Relaxed point defects in ZrAl4C4 (P-3m1)

Each is one defect in a periodic cell, named by the atoms that it adds and removes. Nearby atoms may have rearranged, and its site needn't be the most stable one. Unless it was free, the lattice is the bulk crystal's, which may come from another functional.

N in place of one C atom (Al56C55NZr14), relaxed in PBEsol:
126
Lattice="-8.334 -2.887 0 1.6668 8.6609 0 5.0004 14.4349 -21.9339" pbc="T T T"
Zr -0.001 13.471 -20.599
Zr 3.335 13.474 -20.599
Zr -1.667 16.36 -20.601
Zr 1.665 16.362 -20.599
Zr 5 16.36 -20.601
Zr 0 19.247 -20.611
Zr 3.333 19.247 -20.602
C -1.666 12.509 -19.207
C 1.667 12.509 -19.207
C -0.001 15.398 -19.207
C 3.335 15.397 -19.207
C -1.666 18.284 -19.207
C 1.667 18.283 -19.207
C 5.001 18.284 -19.209
Al -3.331 11.547 -18.33
Al -0.001 11.545 -18.331
Al -1.667 14.434 -18.33
Al 1.666 14.435 -18.33
Al -0.001 17.324 -18.33
Al 3.334 17.322 -18.33
Al 5.002 20.209 -18.33
C -3.333 11.548 -16.383
C 0.002 11.546 -16.384
C 3.335 11.549 -16.384
C -1.666 14.434 -16.383
C 1.666 14.435 -16.384
C 0.001 17.322 -16.382
C 3.335 17.321 -16.384
Al -3.332 9.624 -16.087
Al 0.001 9.622 -16.087
Al -1.665 12.509 -16.086
Al 1.668 12.51 -16.088
Al 0 15.397 -16.087
Al 3.334 15.396 -16.086
Al 5.001 18.285 -16.086
Al -1.666 8.661 -14.235
Al -3.333 11.548 -14.238
Al 0.003 11.545 -14.239
Al 3.335 11.551 -14.239
Al -1.666 14.434 -14.238
Al 1.665 14.433 -14.239
Al 3.335 17.321 -14.238
C -5 6.738 -13.89
C -3.332 9.624 -13.88
C 0.002 9.622 -13.88
C -1.664 12.509 -13.89
C 1.667 12.51 -13.883
C -0.001 15.397 -13.88
C 3.332 15.396 -13.89
Al -1.664 6.737 -11.961
Al -4.999 6.751 -11.975
Al -3.334 9.62 -11.961
Al -0.002 9.625 -11.961
Al -1.654 12.501 -11.975
Al 1.667 12.51 -11.963
Al 3.32 15.391 -11.975
C -3.342 5.767 -10.96
C -4.997 8.664 -10.96
C -1.667 8.661 -10.955
C 1.677 8.656 -10.96
C 0.002 11.544 -10.96
C -3.335 11.559 -10.96
C 1.662 14.436 -10.96
Al -5 4.812 -10.042
Al -3.333 7.691 -9.962
Al 0.006 7.703 -9.962
Al -1.674 10.589 -9.962
Al 1.674 10.581 -9.964
Al -0.008 13.469 -9.964
Al 3.334 13.481 -9.964
N -5.001 4.812 -8.179
C -1.705 4.799 -8.044
C -3.341 7.665 -8.042
C 0.032 7.71 -8.042
C -1.694 10.608 -8.042
C 1.696 10.56 -8.044
C 3.34 13.511 -8.044
Al -5.005 2.956 -7.661
Al -3.392 5.736 -7.661
Al -0.025 5.777 -7.703
Al 1.728 8.63 -7.661
Al -4.986 8.681 -7.703
Al -1.667 8.661 -7.705
Al 0.009 11.525 -7.703
Al -6.679 1.932 -5.856
Al -1.668 4.798 -5.856
Al -3.333 7.701 -5.858
Al -0.003 7.698 -5.858
Al -1.666 10.584 -5.858
Al 1.678 10.592 -5.856
C -5.003 2.895 -5.56
C -1.664 2.877 -5.557
C -3.34 5.769 -5.56
C -0.011 5.776 -5.557
C -4.994 8.669 -5.557
C -1.668 8.661 -5.559
C 1.674 8.659 -5.56
Al -5.001 4.812 -5.439
Al -6.668 0 -3.613
Al -5.001 2.825 -3.596
Al -1.667 2.888 -3.613
Al -3.279 5.805 -3.596
Al 0 5.774 -3.613
Al -1.667 8.661 -3.612
Al 1.613 8.693 -3.596
C -5.001 4.812 -2.836
C -6.67 1.919 -2.736
C -3.332 1.92 -2.735
C -0.005 1.931 -2.736
C -1.66 4.813 -2.736
C -3.33 7.704 -2.735
C -0.006 7.7 -2.735
Zr -5.001 0.955 -1.33
Zr -1.672 0.967 -1.33
Zr -6.67 3.848 -1.345
Zr -3.331 3.848 -1.345
Zr 0 3.849 -1.339
Zr -5 6.739 -1.345
Zr -1.66 6.739 -1.33
C -6.667 -0.005 -0.008
C -3.334 0 0.001
C -5 2.89 -0.011
C -1.671 2.889 -0.008
C -6.664 5.773 -0.011
C -3.337 5.772 -0.011
C 0.004 5.777 -0.008
